Relaxed structures: Cccm SrGa2Te4(010) on P63/mmc WSe2(0001)

1 cell of SrGa2Te4(010) on 8 of WSe2(0001), with [100] along [11-20]; the film is strained by −1.9% and −2.4% in the plane and +1.6% along its normal. The learned potential PET-MAD placed the film on the substrate, for up to three pairs of terminations. DFT then relaxed up to 6 Å on each side of the interface, with the rest of the substrate held and the rest of the film rigid, and the same atoms of each slab alone.

The interface (16 Ga, 64 Se, 8 Sr, 32 Te and 32 W atoms), relaxed in r2SCAN+rVV10:
152
Lattice="6.5986 0 0 0 11.4292 0 0 0 61.44" pbc="T T F"
Se 1.656 0.946 6.537
Se 4.955 0.946 6.537
Se 0.006 3.803 6.537
Se 3.306 3.803 6.537
Se 1.656 6.66 6.537
Se 4.955 6.66 6.537
Se 0.006 9.518 6.537
Se 3.306 9.518 6.537
W 0.004 1.898 8.201
W 3.303 1.898 8.201
W 1.653 4.755 8.201
W 4.953 4.755 8.201
W 0.004 7.613 8.201
W 3.303 7.613 8.201
W 1.653 10.47 8.201
W 4.953 10.47 8.201
Se 1.653 0.945 9.861
Se 4.953 0.945 9.861
Se 0.004 3.803 9.861
Se 3.303 3.803 9.861
Se 1.653 6.66 9.861
Se 4.953 6.66 9.861
Se 0.004 9.517 9.861
Se 3.303 9.517 9.861
Se 0 1.905 13.177
Se 3.299 1.905 13.177
Se 1.65 4.762 13.177
Se 4.949 4.762 13.177
Se 0 7.619 13.177
Se 3.299 7.619 13.177
Se 1.65 10.477 13.177
Se 4.949 10.477 13.177
W 1.65 0.952 14.843
W 4.949 0.952 14.843
W 0 3.81 14.843
W 3.299 3.81 14.843
W 1.65 6.667 14.843
W 4.949 6.667 14.843
W 0 9.524 14.843
W 3.299 9.524 14.843
Se 0 1.905 16.51
Se 3.299 1.905 16.51
Se 1.65 4.762 16.51
Se 4.949 4.762 16.51
Se 0 7.619 16.51
Se 3.299 7.619 16.51
Se 1.65 10.477 16.51
Se 4.949 10.477 16.51
Se 1.65 0.952 19.719
Se 4.949 0.952 19.719
Se 0 3.81 19.719
Se 3.299 3.81 19.719
Se 1.65 6.667 19.719
Se 4.949 6.667 19.719
Se 0 9.524 19.719
Se 3.299 9.524 19.719
W 0 1.905 21.385
W 3.299 1.905 21.385
W 1.65 4.762 21.385
W 4.949 4.762 21.385
W 0 7.619 21.385
W 3.299 7.619 21.385
W 1.65 10.477 21.385
W 4.949 10.477 21.385
Se 1.65 0.952 23.051
Se 4.949 0.952 23.051
Se 0 3.81 23.051
Se 3.299 3.81 23.051
Se 1.65 6.667 23.051
Se 4.949 6.667 23.051
Se 0 9.524 23.051
Se 3.299 9.524 23.051
Se 3.282 1.924 26.319
Se 6.592 1.926 26.32
Se 1.633 4.772 26.32
Se 4.938 4.78 26.333
Se 3.29 7.649 26.323
Se 6.575 7.65 26.314
Se 1.636 10.502 26.332
Se 4.935 10.495 26.321
W 1.636 0.976 28
W 4.939 0.974 27.976
W 3.284 3.822 27.99
W 6.587 3.818 27.996
W 1.626 6.691 27.962
W 4.939 6.693 27.992
W 6.583 9.549 27.995
W 3.287 9.556 27.998
Se 1.633 4.795 29.639
Se 3.268 7.638 29.64
Se 3.298 1.915 29.656
Se 6.577 1.914 29.664
Se 4.937 4.779 29.658
Se 6.592 7.642 29.656
Se 1.634 10.502 29.674
Se 4.937 10.512 29.661
Sr 3.25 5.67 32.455
Te 1.76 2.747 32.868
Te 4.806 8.547 32.867
Te 4.991 0.739 34.837
Te 1.569 10.586 34.84
Ga 0.04 2.747 34.853
Ga 6.511 8.589 34.861
Ga 3.33 2.709 35.016
Te 4.973 4.783 35.007
Te 1.571 6.545 35.02
Ga 3.225 8.612 35.011
Te 1.616 2.805 36.99
Te 4.93 8.526 36.992
Sr 6.568 5.664 37.879
Sr 6.575 11.38 37.877
Te 4.971 2.806 38.785
Te 1.573 8.521 38.785
Te 1.621 0.764 40.845
Ga 3.269 2.806 40.775
Te 1.624 4.85 40.842
Te 4.921 6.479 40.846
Ga 3.275 8.522 40.775
Te 4.922 10.564 40.841
Ga 6.574 2.808 40.911
Ga 6.568 8.521 40.911
Te 4.873 2.808 42.901
Te 1.671 8.523 42.9
Sr 3.269 5.664 43.81
Sr 3.276 11.38 43.808
Te 1.671 2.806 44.716
Te 4.873 8.521 44.716
Ga 6.568 2.806 46.706
Ga 6.574 8.522 46.706
Te 4.921 0.764 46.776
Ga 3.275 2.808 46.842
Te 4.923 4.85 46.773
Te 1.622 6.479 46.776
Ga 3.269 8.521 46.842
Te 1.623 10.564 46.772
Te 1.574 2.808 48.831
Te 4.971 8.523 48.831
Sr 6.568 5.664 49.74
Sr 6.575 11.38 49.739
Te 4.903 2.809 50.622
Te 1.644 8.515 50.628
Te 1.515 0.849 52.564
Ga 3.2 2.908 52.609
Ga 3.345 8.417 52.615
Te 5.029 10.477 52.562
Te 1.543 4.882 52.749
Ga 6.456 2.902 52.771
Te 5.005 6.444 52.755
Ga 0.088 8.428 52.774
Te 4.748 2.849 54.794
Te 1.797 8.471 54.796
Sr 3.273 11.376 54.962

The strained slab of Cccm SrGa2Te4(010) alone (16 Ga, 8 Sr and 32 Te atoms), relaxed in r2SCAN+rVV10:
56
Lattice="6.5986 0 0 0 11.4292 0 0 0 35.84" pbc="T T F"
Sr 3.271 5.678 6.704
Te 1.782 2.78 6.918
Te 4.766 8.572 6.92
Ga 0.072 2.743 8.927
Ga 6.475 8.612 8.93
Te 4.999 0.753 8.954
Te 1.549 10.601 8.954
Ga 3.329 2.715 9.093
Ga 3.218 8.639 9.095
Te 4.998 4.777 9.153
Te 1.549 6.578 9.157
Te 1.626 2.814 11.075
Te 4.92 8.543 11.078
Sr 6.569 5.678 11.991
Sr 6.575 11.394 11.989
Te 4.971 2.821 12.897
Te 1.574 8.535 12.897
Ga 3.269 2.82 14.886
Ga 3.275 8.536 14.886
Te 1.622 0.778 14.957
Ga 6.575 2.822 15.023
Te 1.624 4.864 14.954
Te 4.922 6.493 14.957
Ga 6.569 8.535 15.022
Te 4.923 10.578 14.953
Te 4.873 2.822 17.012
Te 1.672 8.537 17.012
Sr 3.269 5.678 17.921
Sr 3.276 11.394 17.92
Te 1.672 2.821 18.828
Te 4.873 8.535 18.828
Ga 6.569 2.82 20.817
Ga 6.575 8.536 20.817
Te 4.921 0.778 20.888
Te 4.923 4.864 20.884
Te 1.622 6.493 20.888
Te 1.623 10.578 20.884
Ga 3.275 2.822 20.954
Ga 3.269 8.535 20.953
Te 1.574 2.822 22.943
Te 4.971 8.537 22.942
Sr 6.569 5.678 23.852
Sr 6.575 11.394 23.851
Te 4.903 2.823 24.734
Te 1.644 8.53 24.74
Te 1.515 0.863 26.676
Ga 3.2 2.922 26.721
Ga 3.345 8.431 26.727
Te 5.029 10.491 26.674
Ga 6.456 2.916 26.883
Te 1.543 4.896 26.861
Te 5.005 6.458 26.866
Ga 0.088 8.442 26.886
Te 4.749 2.863 28.905
Te 1.798 8.485 28.907
Sr 3.273 11.39 29.073
